Relaxed structures: amorphous Al77Hf17Sr6 oxynitride with 7% N

A learned potential made each cell by melting and quenching, and DFT then relaxed it at 0 K.

A cell of the glass, with its volume free (Al30Hf7N4O55Sr2), relaxed in r2SCAN+rVV10:
98
Lattice="10.4661 0 0 0 10.4661 0 0 0 10.4661" pbc="T T T"
O 7.097 9.167 0.017
Hf 10.338 0.236 0.126
Al 2.428 6.065 0.198
Al 5.196 6.866 0.233
O 4.593 8.532 0.158
Al 0.924 3.332 0.286
O 2.595 2.538 0.471
O 7.134 3.92 0.458
O 4.015 5.677 0.72
O 8.845 5.983 0.907
N 1.082 7.112 0.924
O 4.006 0.576 1.007
O 10.442 1.963 1.292
Hf 8.281 2.54 1.295
O 6.245 6.788 1.614
Al 4.386 9.482 1.608
Al 0.009 5.829 1.715
Al 7.322 9.631 1.658
O 0.872 4.324 1.803
O 8.327 0.554 1.946
Al 3.304 1.831 1.953
O 0.297 9.848 1.967
Al 1.429 8.504 2.095
Hf 7.962 6.762 2.536
O 3.154 8.697 2.513
O 8.451 8.701 2.649
O 5.84 9.472 2.612
Sr 5.051 4.734 2.682
Al 0.316 2.713 2.871
O 9.181 3.532 2.924
O 2.032 2.399 3.022
O 6.855 2.602 3.007
Al 9.513 10.246 3.231
O 9.834 6.341 3.289
O 4.349 1.957 3.474
O 1.247 8.032 3.764
O 10.16 1.32 3.912
O 7.255 5.345 3.891
Al 7.884 3.619 4.12
O 3.756 6.263 4.074
Al 3.041 7.902 4.21
Al 5.914 1.727 4.369
Al 5.96 9.147 4.386
Al 2.772 2.22 4.59
Al 0.41 6.828 4.722
O 1.138 5.174 4.889
O 7.188 7.881 4.865
O 6.606 0.189 4.953
O 2.343 0.505 4.962
O 4.309 8.966 4.979
O 9.598 9.714 5.042
O 3.536 3.724 5.314
Al 2.898 5.461 5.394
Al 7.814 6.162 5.404
O 1.105 2.665 5.547
O 6.797 2.902 5.467
O 8.815 4.283 5.624
Al 0.127 4.067 5.803
O 2.12 7.253 5.794
Hf 0.37 0.795 5.879
Al 8.565 8.594 5.873
N 9.425 6.944 5.983
O 4.65 1.493 6.178
Hf 3.512 10.28 6.486
O 6.687 5.674 6.64
Al 4.219 3.081 6.84
Al 7.227 3.947 6.855
O 9.486 1.561 7.168
N 3.418 5.533 7.327
O 1.762 0.302 7.379
O 0.467 4.672 7.442
O 7.838 9.023 7.441
Al 2.534 7.203 7.538
Sr 6.937 0.865 7.592
Al 10.042 6.251 7.586
O 3.668 8.547 7.571
O 5.569 3.783 7.7
Al 5.283 5.588 7.8
O 2.917 2.838 8.006
Al 2.139 4.409 8.147
O 0.778 7.379 8.114
O 8.142 3.619 8.293
O 4.224 0.217 8.582
Al 9.456 2.453 8.755
O 8.762 6.198 8.797
O 5.988 6.601 9.123
Hf 7.932 8.056 9.156
Hf 2.626 1.204 9.35
Al 3.53 9.026 9.304
O 0.664 1.911 9.357
O 2.745 7.317 9.415
O 1.703 4.723 9.785
Al 0.934 8.111 9.755
O 9.699 8.832 9.808
O 8.62 1.284 9.877
Al 8.313 4.804 9.903
N 1.799 9.804 9.998
O 9.665 3.708 10.198

A cell of the glass, with its volume free (Al30Hf6N4O54Sr3), relaxed in r2SCAN+rVV10:
97
Lattice="10.6442 0 0 0 10.6442 0 0 0 10.6442" pbc="T T T"
Sr 4.094 8.695 0.106
O 0.603 2.993 0.316
Al 7.419 3.958 0.422
Al 4.252 4.903 0.399
O 7.338 5.715 0.423
O 9.058 8.312 0.487
Al 4.717 1.984 0.69
O 3.028 2.503 0.734
O 1.284 9.25 0.699
O 10.146 5.581 0.909
Hf 0.024 7.352 1.333
Al 8.191 9.646 1.284
O 8.651 3.361 1.538
Al 1.596 2.682 1.782
O 3.439 5.233 2.014
O 6.662 9.25 2
O 9.208 0.083 2.087
O 1.136 1.02 2.125
O 3.527 9.798 2.337
Al 1.794 10.001 2.269
O 5.329 1.572 2.351
Sr 7.554 6.448 2.748
O 6.018 4.433 2.826
Al 9.722 3.613 2.93
N 0.905 3.869 2.895
O 1.313 7.002 2.873
Hf 5.322 10.272 2.932
Al 1.879 5.336 2.99
O 9.536 7.751 3.065
Al 10.354 0.58 3.236
Al 5.804 2.845 3.558
Hf 4.572 5.402 3.811
O 5.245 7.308 3.81
N 0.788 9.821 3.841
O 9.76 2.057 3.971
O 8.888 4.695 4.006
O 4.34 3.269 4.477
O 6.953 2.253 4.617
O 2.681 5.493 4.615
Hf 0.114 7.849 4.645
O 5.574 10.431 4.854
Al 8.514 2.082 5.217
Al 1.623 10.258 5.422
Al 5.562 7.541 5.61
O 7.099 8.464 5.561
Al 9.309 4.903 5.659
O 5.381 5.653 5.663
O 0.212 5.769 5.663
O 8.49 0.45 5.868
O 1.694 8.544 5.904
N 3.009 0.804 5.996
Al 3.704 2.638 5.981
Al 1.784 5.068 6.068
Al 7.031 10.147 6.08
O 9.659 8.51 6.177
Al 4.397 10.306 6.216
O 8.151 6.018 6.292
O 4.207 8.516 6.261
O 2.005 3.311 6.383
O 0.496 0.447 6.483
O 8.867 3.34 6.513
Al 6.572 5.513 6.874
Al 8.156 7.763 6.939
Al 1.624 1.653 7.135
Al 2.772 7.929 7.118
Al 9.636 10.448 7.238
O 5.727 10.532 7.295
O 2.355 6.197 7.417
O 6.222 7.162 7.443
O 4.524 2.953 7.464
O 8.038 9.606 7.817
Al 8.539 2.67 8.202
O 9.545 1.291 8.272
O 6.489 4.763 8.4
O 6.918 1.999 8.563
O 2.681 8.805 8.637
Al 5.645 3.247 8.73
O 8.497 7.264 8.685
O 1.833 1.718 8.831
O 10.42 9.46 8.868
O 0.605 4.456 8.986
Al 1.782 5.738 9.066
Hf 6.479 0.019 9.161
Al 8.786 8.848 9.402
Hf 6.59 6.698 9.505
Al 1.213 8.758 9.566
O 8.654 3.678 9.654
Al 1.962 3.138 9.791
O 2.949 4.634 9.837
O 6.285 8.688 9.75
O 1.168 7.065 10.039
O 8.133 10.426 10.304
O 5.029 0.496 10.446
Al 10.13 4.273 10.409
O 4.775 6.456 10.403
Sr 10.335 0.846 10.483
N 5.551 3.482 10.642

A cell of the glass, with its volume free (Al30Hf7N4O55Sr2), relaxed in r2SCAN+rVV10:
98
Lattice="10.2949 0 0 0 10.2949 0 0 0 10.2949" pbc="T T T"
O 1.302 6.738 0.082
Al 5.687 7.171 0.051
O 2.495 9.487 0.321
Al 10.133 0.658 0.414
O 8.887 1.854 0.352
O 5.36 2.73 0.433
O 9.163 9.462 0.623
Al 7.166 2.034 0.845
O 7.581 3.797 0.85
O 0.289 3.953 0.997
O 3.652 5.087 1.031
Hf 2.872 7.767 1.074
Sr 4.321 0.633 1.189
Al 0.167 5.81 1.209
O 4.933 8.452 1.249
Hf 5.707 4.5 1.369
O 0.837 1.178 1.743
O 6.408 6.48 1.676
Al 0.554 2.824 2.333
Al 9.135 8.622 2.303
O 6.935 1.587 2.618
Al 2.944 4.755 2.631
N 9.363 6.724 2.566
O 1.466 8.517 2.603
O 7.391 8.969 2.619
O 1.413 5.708 2.664
Al 7.695 6.061 2.937
Al 1.291 0.012 2.999
O 3.077 0.19 3.053
O 2.132 3.212 3.089
Hf 5.566 8.001 3.136
O 7.136 4.436 3.209
O 4.639 4.652 3.205
O 3.679 7.26 3.181
O 9.783 9.828 3.426
O 9.571 2.877 3.519
Al 7.047 0.11 3.564
Al 2.293 7.882 4.027
Al 0.136 5.955 4.085
Hf 7.735 2.867 4.252
O 6.718 6.8 4.26
O 1.084 1.022 4.523
N 5.543 9.708 4.455
Al 3.822 0.092 4.584
Al 5.035 4.6 4.928
O 7.947 0.713 4.959
Al 9.766 0.424 5.073
Hf 1.936 2.76 5.139
O 5.781 2.994 5.092
O 1.395 6.85 5.068
O 0.737 4.514 5.175
O 8.968 5.764 5.24
O 2.776 9.088 5.236
O 3.286 4.417 5.34
O 3.621 1.638 5.403
Al 7.42 6.376 5.926
O 10.265 9.269 6.09
O 8.176 3.252 6.206
Al 2.093 5.574 6.181
O 5.985 5.338 6.289
Al 4.856 2.342 6.415
O 7.71 8.066 6.424
Hf 6.349 9.638 6.536
O 9.828 1.502 6.589
Al 1.672 9.411 6.57
Hf 9.735 4.465 6.818
O 1.516 3.303 7.147
O 2.022 0.687 7.231
O 5.651 1.06 7.262
O 3.346 6.127 7.251
O 5.019 8.56 7.345
Al 9.031 8.898 7.268
Al 8.299 1.937 7.593
O 0.803 5.812 7.597
O 7.99 5.568 7.686
Al 0.758 1.833 7.819
O 4.773 3.405 7.845
Al 6.323 4.509 7.998
Al 3.698 7.641 7.979
N 8.048 10.284 7.967
N 2.077 8.533 8.109
O 9.619 3.138 8.502
O 9.527 7.784 8.53
O 7.037 2.847 8.56
Al 0.906 7.237 8.686
Al 2.429 0.002 8.976
Al 5.428 1.877 8.974
Sr 2.975 4.511 9.084
Al 8.26 6.621 9.113
O 3.817 1.098 9.22
O 0.843 0.903 9.326
O 6.02 5.471 9.572
O 4.026 7.208 9.661
O 7.145 7.941 9.659
Al 7.706 9.673 9.713
O 9.197 5.579 10.139
O 6.523 0.599 10.212
Al 9.109 3.686 10.218

A cell of the glass, with its volume free (Al31Hf7N5O55Sr2), relaxed in r2SCAN+rVV10:
100
Lattice="10.3821 0 0 0 10.3821 0 0 0 10.3821" pbc="T T T"
Hf 1.776 7.676 0.192
O 5.612 10.099 0.302
O 2.403 0.821 0.371
Al 2.367 4.562 0.356
Al 9.22 5.223 0.428
O 6.473 2.653 0.528
O 8.247 8.114 0.594
N 5.736 7.1 0.801
O 10.368 1.789 0.9
Al 4.741 8.66 0.933
Al 4.574 5.694 1.113
O 7.948 0.553 1.36
O 7.746 5.432 1.354
N 2.806 6.239 1.382
Al 6.028 0.991 1.561
O 2.033 3.304 1.711
Al 2.807 1.696 1.836
Al 6.991 3.896 1.757
O 4.463 1.589 1.904
O 10.278 4.854 1.883
Hf 9.546 9.088 1.888
Al 7.391 7.158 1.979
N 1.077 8.411 1.965
Al 0.225 3.138 2.078
O 8.475 2.978 2.197
O 5.454 4.62 2.287
O 4.129 8.825 2.56
O 9.101 7.278 2.838
O 6.947 8.731 2.844
Al 8.297 1.373 3.018
O 6.561 1.282 3.245
Hf 2.473 7.553 3.196
O 9.683 0.232 3.303
Al 10.11 5.918 3.303
O 2.206 1.057 3.459
O 0.21 2.799 3.944
Al 5.365 5.326 3.886
O 6.784 6.378 3.9
O 4.227 6.639 3.973
Hf 5.51 8.355 4.068
Al 0.576 1.049 4.188
O 1.202 6.295 4.193
O 9.14 4.992 4.525
Al 3.304 0.162 4.573
O 2.489 9.01 4.671
O 5.028 10.283 4.743
O 8.223 1.962 4.837
Al 6.444 1.086 4.994
O 5.074 4.09 4.979
Al 9.257 3.346 5.148
Sr 2.619 4.296 5.328
Al 7.914 6.073 5.253
O 0.402 0.668 5.899
O 7.412 10.258 5.938
O 8.647 7.453 5.952
O 3.166 1.172 6.085
O 5.969 8.04 6.073
Sr 0.758 8.207 6.177
O 5.823 2.075 6.369
O 7.217 4.996 6.445
Al 5.695 3.942 6.663
Al 7.606 8.654 6.668
O 3.203 7.209 6.846
O 9.061 3.061 6.934
Al 1.647 1.317 6.999
O 1.38 3.029 7.028
Hf 8.717 0.973 7.095
Al 4.584 1.149 7.206
O 4.075 4.419 7.309
Al 4.633 8.178 7.255
O 9.219 9.394 7.517
O 9.978 5.142 7.702
Al 3.699 5.945 7.998
N 4.712 9.874 7.992
Al 8.061 4.686 8.073
Al 0.095 3.412 8.191
O 1.899 0.329 8.428
O 6.402 3.873 8.421
O 5.118 6.873 8.45
O 0.73 7.667 8.472
O 7.113 8.554 8.563
N 7.516 0.99 8.737
O 10.108 1.657 8.759
Al 0.738 5.856 8.792
O 4.332 1.817 8.885
O 7.987 6.238 9.048
Al 6.274 10.101 9.005
O 2.459 5.992 9.229
Hf 9.235 8.179 9.175
Al 3.45 0.142 9.389
Al 6.498 7.062 9.488
Al 5.266 3.162 9.563
O 1.012 4.13 9.623
O 8.811 3.865 9.679
Al 0.827 0.766 9.936
O 3.366 8.835 10.176
Hf 8.486 1.894 10.275
O 10.289 6.513 10.295
O 10.262 9.61 10.272
O 4.176 4.332 10.355

A cell of the glass, with its volume free (Al30Hf7N4O56Sr3), relaxed in r2SCAN+rVV10:
100
Lattice="10.5426 0 0 0 10.5426 0 0 0 10.5426" pbc="T T T"
Hf 4.743 1.179 0.049
Sr 0.152 2.095 0.18
O 10.199 4.549 0.333
O 1.62 10.295 0.262
O 2.841 2.081 0.405
Al 7.758 0.526 0.701
O 3.868 6.954 0.694
Al 5.164 8.232 1.047
Al 10.472 9.612 1.046
O 4.187 9.876 0.986
O 7.914 2.138 1.3
O 6.715 7.325 1.285
O 3.371 4.339 1.448
Al 7.265 5.674 1.61
Al 2.513 9.874 1.757
N 5.147 1.803 1.934
Al 3.076 5.981 1.947
O 9.336 8.477 1.934
O 7.023 9.961 1.947
O 1.252 6.067 2.129
O 1.338 8.649 2.148
Al 10.515 4.69 2.207
O 10.346 0.42 2.268
O 1.023 3.195 2.384
N 8.928 5.705 2.431
Al 7.663 8.334 2.416
Hf 2.899 2.448 2.477
O 6.105 4.662 2.506
Al 0.099 7.439 2.547
O 4.961 8.468 2.814
Hf 6.875 2.745 2.891
Hf 5.215 0.003 3.061
N 3.021 0.362 3.216
O 3.923 6.112 3.455
Al 9.753 0.908 3.808
O 8.784 2.445 3.79
O 7.365 7.417 3.94
Al 5.009 4.757 4.027
O 3.844 3.307 4.08
O 6.356 1.284 4.228
Al 8.848 6.243 4.228
O 10.42 4.851 4.31
O 10.229 7.509 4.293
Hf 5.218 7.724 4.684
Al 9.934 3.283 4.829
O 6.41 3.867 4.781
O 5.912 9.594 4.841
Al 2.579 9.995 4.824
O 8.736 10.253 4.831
O 0.32 1.79 4.999
O 3.378 8.436 5.144
Sr 1.999 6.143 5.238
Al 9.922 8.949 5.295
O 0.868 9.835 5.264
Al 7.042 0.245 5.57
O 4.809 5.771 5.602
Al 3.49 2.591 5.68
O 8.583 6.109 5.995
N 3 0.81 6.061
Al 6.391 3.075 6.309
O 2.551 3.898 6.27
O 9.409 3.514 6.512
O 7.475 1.743 6.559
Hf 1.008 0.958 6.785
O 4.871 2.348 6.778
O 6.417 7.391 6.817
O 9.556 8.361 6.903
Al 9.596 5.17 7.043
Al 5.684 5.849 7.083
Al 4.408 0.649 7.253
O 5.942 10.307 7.256
O 0.73 5.423 7.385
Al 8.124 7.342 7.362
O 9.595 0.696 7.586
Al 8.804 2.23 7.592
O 6.553 4.346 7.565
Al 1.741 4.018 7.778
O 1.09 2.438 8.124
O 1.142 9.96 8.083
O 8.87 5.893 8.521
O 7.862 8.646 8.648
O 4.965 5.822 8.73
Hf 9.723 9.506 8.698
Al 6.351 9.502 8.787
O 3.761 0.255 8.869
O 2.73 7.98 8.964
O 8.708 3.032 9.097
O 2.493 4.59 9.245
Al 6.001 4.429 9.279
Al 2.377 9.681 9.274
Al 4.148 7.183 9.478
Sr 0.904 6.397 9.7
O 5.372 8.402 9.745
O 4.947 3.145 9.784
Al 8.798 4.598 9.829
O 6.515 0.362 9.942
O 10.53 8.44 10.129
O 9.249 0.035 10.444
Al 3.358 3.687 10.388
O 7.186 4.92 10.489

A cell of the glass, with its volume free (Al32Hf7N4O58Sr2), relaxed in r2SCAN+rVV10:
103
Lattice="10.7021 0 0 0 10.7021 0 0 0 10.7021" pbc="T T T"
O 4.158 3.275 0.135
Hf 8.586 7.501 0.152
O 5.978 0.947 0.446
N 10.683 7.418 0.434
Al 0.003 5.41 0.46
O 10.367 3.51 0.614
Al 7.282 4.559 0.666
Hf 2.388 10.519 0.748
O 8.605 9.654 0.765
Al 9.743 0.353 0.915
O 8.763 5.551 0.876
N 0.769 0.864 1.208
O 3.489 6.052 1.187
Al 0.729 2.62 1.728
O 7.47 3.011 1.715
O 2.167 8.726 1.765
Al 6.328 1.576 1.991
O 2.3 3.364 2.033
O 6.446 5.383 2.12
O 0.728 5.568 2.111
Al 3.55 7.579 2.087
N 3.585 0.47 2.217
O 8.81 0.97 2.337
O 8.192 7.626 2.317
O 4.947 8.503 2.268
Al 2.452 5.127 2.398
Hf 0.533 7.673 2.404
Al 3.421 2.171 2.836
O 5.115 2.657 2.78
Hf 8.19 9.633 2.785
O 6.42 0.069 3.011
O 10.271 9.38 2.953
Al 4.768 10.034 3.069
Al 5.485 4.344 3.188
Al 7.713 6.111 3.21
Hf 8.687 2.873 3.325
O 0.023 2.743 3.393
O 2.468 6.885 3.361
O 3.844 4.85 3.631
O 9.126 4.929 3.682
Sr 1.661 10.491 4.071
O 6.918 3.999 4.169
O 2.493 2.018 4.329
O 10.37 7.249 4.39
O 1.356 4.847 4.669
Al 10.405 5.556 4.716
O 7.022 6.732 4.666
O 4.043 9.804 4.662
Al 1.225 3.074 4.819
Al 2.892 5.899 4.836
O 8.39 9.711 4.86
O 7.948 1.81 4.964
Al 9.63 8.557 5.359
Al 6.911 3.125 5.617
Al 7.872 0.301 5.94
O 10.653 2.672 6.031
O 2.396 7.137 5.982
O 0.379 9.352 5.961
O 4.066 5.548 6.163
Al 6.885 7.121 6.31
Al 4.562 9.708 6.302
N 5.359 2.974 6.392
O 6.19 0.046 6.52
O 9.979 5.378 6.483
O 8.623 7.74 6.647
O 2.298 3.221 6.749
O 5.352 8.095 6.661
Al 3.889 3.926 6.78
Al 1.468 8.305 6.791
O 7.896 3.584 7.02
Al 9.605 3.745 6.994
Al 3.871 7.11 7.141
O 3.798 0.45 7.215
Al 5.227 1.401 7.194
O 8.792 0.471 7.389
O 3.014 8.956 7.412
Al 1.01 2.387 7.507
O 6.575 5.968 7.664
Al 9.667 6.721 7.677
O 0.581 7.428 8.024
O 1.055 0.722 8.087
Hf 6.385 3.949 8.44
O 4.312 4.181 8.444
Al 10.065 0.159 8.512
O 10.407 3.19 8.47
Al 2.659 10.471 8.459
O 5.797 1.877 8.786
O 4.15 6.774 8.894
O 9.063 6.338 9.21
Al 5.924 6.74 9.174
O 9.829 9.289 9.186
Sr 7.205 10.415 9.456
Al 0.504 8.275 9.619
O 1.856 9.385 9.704
O 3.432 0.643 9.837
O 7.856 3.556 9.849
O 6.85 8.033 9.838
Al 9.464 2.883 9.948
O 9.427 1.113 9.983
Hf 3.471 5.008 10.117
O 1.519 5.081 10.144
O 6.056 5.246 10.145
Al 4.736 1.764 10.247
